Relaxed structures from a DFT study of Nb on Ga's site in Ga2O3 (C2/m)

They can include metastable forms and reference structures, such as a clean host or a free molecule. Learned potentials proposed many of the starting structures, and made any amorphous part.

A periodic cell (Ga67NbO102, charge +1, net moment 1 μB), relaxed in r2SCAN:
170
Lattice="-3.3555 -4.5596 -11.2827 -1.3864 -12.1589 5.6413 -10.8701 6.0794 -5.6413" pbc="T T T"
Ga -13.522 1.519 -15.256
O -13.052 -4.562 -13.486
O -13.063 -1.517 -13.487
O -13.041 1.529 -13.485
Ga -10.184 -3.049 -12.946
Ga -10.189 -0.02 -12.949
O -9.187 -4.566 -12.657
O -9.19 -1.531 -12.658
Ga -13.41 -6.079 -12.329
Ga -13.398 -3.042 -12.331
Ga -13.396 0.006 -12.329
O -11.514 -6.084 -11.637
O -5.389 -4.564 -11.638
O -11.52 -3.04 -11.642
O -11.519 -0.001 -11.639
O -13.576 -7.601 -10.923
O -7.439 -6.082 -10.942
O -13.574 -4.563 -10.925
O -7.447 -3.049 -10.925
O -13.576 -1.518 -10.928
Ga -11.691 -10.65 -10.246
Ga -11.686 -7.598 -10.25
Ga -5.552 -6.08 -10.24
Ga -11.692 -4.548 -10.244
Ga -5.556 -3.049 -10.232
Ga -11.69 -1.516 -10.234
Ga -11.693 1.519 -10.226
O -9.769 -7.6 -9.863
O -3.647 -6.081 -9.901
O -9.785 -4.542 -9.915
O -9.782 -1.514 -9.908
O -9.78 1.518 -9.912
Ga -8.788 -9.144 -9.681
Ga -8.788 -6.055 -9.682
Ga -8.783 -3.027 -9.623
Ga -8.789 0 -9.615
O -12.043 -12.164 -9.081
O -12.037 -9.119 -9.091
O -5.93 -7.6 -9.074
O -12.04 -6.079 -9.09
O -5.917 -4.568 -9.075
O -12.048 -3.035 -9.079
O -5.915 -1.531 -9.074
O -12.046 0.003 -9.075
O -12.027 3.045 -9.074
O -8.342 -9.204 -7.882
O -8.343 -5.994 -7.882
O -8.318 -12.195 -7.85
O -8.318 -3.004 -7.848
O -8.312 0.016 -7.847
Ga -5.444 -13.679 -7.302
Ga -5.442 -10.646 -7.305
Ga -11.644 -9.167 -7.319
Ga -5.374 -7.598 -7.329
Ga -11.645 -6.033 -7.318
Ga -5.445 -4.554 -7.304
Ga -11.584 -3.021 -7.306
Ga -5.451 -1.52 -7.302
Ga -11.574 0.009 -7.303
Ga -11.567 3.045 -7.298
O -4.45 -12.161 -7.014
O -10.592 -10.645 -7.026
O -4.441 -9.13 -7.01
O -10.641 -7.599 -7.022
O -4.438 -6.065 -7.012
O -10.596 -4.553 -7.025
O -4.454 -3.037 -7.014
O -10.582 -1.51 -7.016
O -10.576 1.526 -7.016
O -10.571 4.564 -7.022
Ga -8.666 -13.712 -6.687
Ga -8.681 -10.725 -6.67
Nb -8.692 -7.599 -6.72
Ga -8.686 -4.474 -6.67
Ga -2.552 -3.036 -6.681
Ga -8.674 -1.487 -6.685
Ga -8.668 1.528 -6.682
O -6.777 -13.686 -5.995
O -6.778 -10.641 -5.996
O -12.916 -9.117 -5.987
O -6.762 -7.598 -6.035
O -12.918 -6.078 -5.987
O -6.781 -4.559 -5.997
O -6.783 -1.514 -5.995
O -6.781 1.521 -5.993
O -8.836 -12.182 -5.279
O -8.84 -9.196 -5.28
O -8.842 -6.002 -5.28
O -2.704 -4.556 -5.283
O -8.841 -3.016 -5.278
O -2.707 -1.519 -5.28
O -8.838 0.009 -5.281
O -8.833 3.043 -5.286
Ga -6.937 -12.182 -4.588
Ga -6.926 -9.165 -4.561
Ga -13.075 -7.595 -4.583
Ga -6.928 -6.038 -4.564
Ga -6.943 -3.02 -4.592
Ga -6.948 0.006 -4.589
Ga -6.945 3.035 -4.594
O -5.034 -15.203 -4.26
O -5.031 -12.164 -4.261
O -5.029 -9.126 -4.268
O -11.139 -7.594 -4.295
O -5.032 -6.082 -4.272
O -11.169 -4.546 -4.268
O -5.037 -3.041 -4.263
O -11.17 -1.511 -4.263
O -5.04 -0.003 -4.265
O -11.166 1.526 -4.258
Ga -4.039 -13.684 -3.973
Ga -4.033 -10.648 -3.975
Ga -10.182 -9.128 -3.959
Ga -4.036 -7.603 -3.981
Ga -10.184 -6.058 -3.957
Ga -4.039 -4.558 -3.984
Ga -10.179 -3.026 -3.97
Ga -4.046 -1.52 -3.982
Ga -10.172 0.005 -3.974
Ga -10.162 3.041 -3.98
O -7.299 -7.6 -3.471
O -7.298 -10.662 -3.425
O -7.299 -4.539 -3.428
O -7.302 -1.515 -3.434
O -7.304 1.52 -3.433
O -3.563 -13.679 -2.2
O -3.565 -10.646 -2.201
O -9.691 -9.113 -2.202
O -3.572 -7.604 -2.21
O -9.69 -6.073 -2.2
O -3.569 -4.564 -2.214
O -9.699 -3.038 -2.202
O -3.563 -1.525 -2.214
O -3.564 1.505 -2.21
Ga -6.837 -7.599 -1.678
Ga -6.826 -4.553 -1.657
Ga -6.83 -1.521 -1.666
Ga -6.831 -10.643 -1.649
O -5.84 -12.163 -1.372
O -5.84 -9.117 -1.395
O -5.839 -6.081 -1.395
O -11.962 -4.558 -1.376
O -5.834 -3.037 -1.357
Ga -3.923 -6.086 -1.06
Ga -3.915 -3.043 -1.066
Ga -3.919 -0.009 -1.057
Ga -3.94 -12.161 -1.039
Ga -3.929 -9.121 -1.048
Ga -10.053 -7.595 -1.041
Ga -10.056 -4.553 -1.041
O -2.043 -9.115 -0.355
O -8.164 -7.599 -0.367
O -2.039 -6.076 -0.358
O -8.159 -4.555 -0.352
O -2.033 -3.04 -0.355
O -4.087 -4.561 0.338
O -4.098 -10.638 0.358
O -4.096 -7.597 0.353
O -10.22 -6.079 0.358
Ga -2.209 -7.595 1.048
Ga -2.199 -4.562 1.041
Ga -2.213 -10.628 1.056
O -6.424 -9.128 1.369
O -6.428 -6.098 1.361
Ga -5.432 -10.645 1.663
Ga -5.428 -7.614 1.658
O -2.544 -12.156 2.208
O -2.563 -9.112 2.209
O -2.565 -6.072 2.207
Ga -2.085 -12.156 3.984
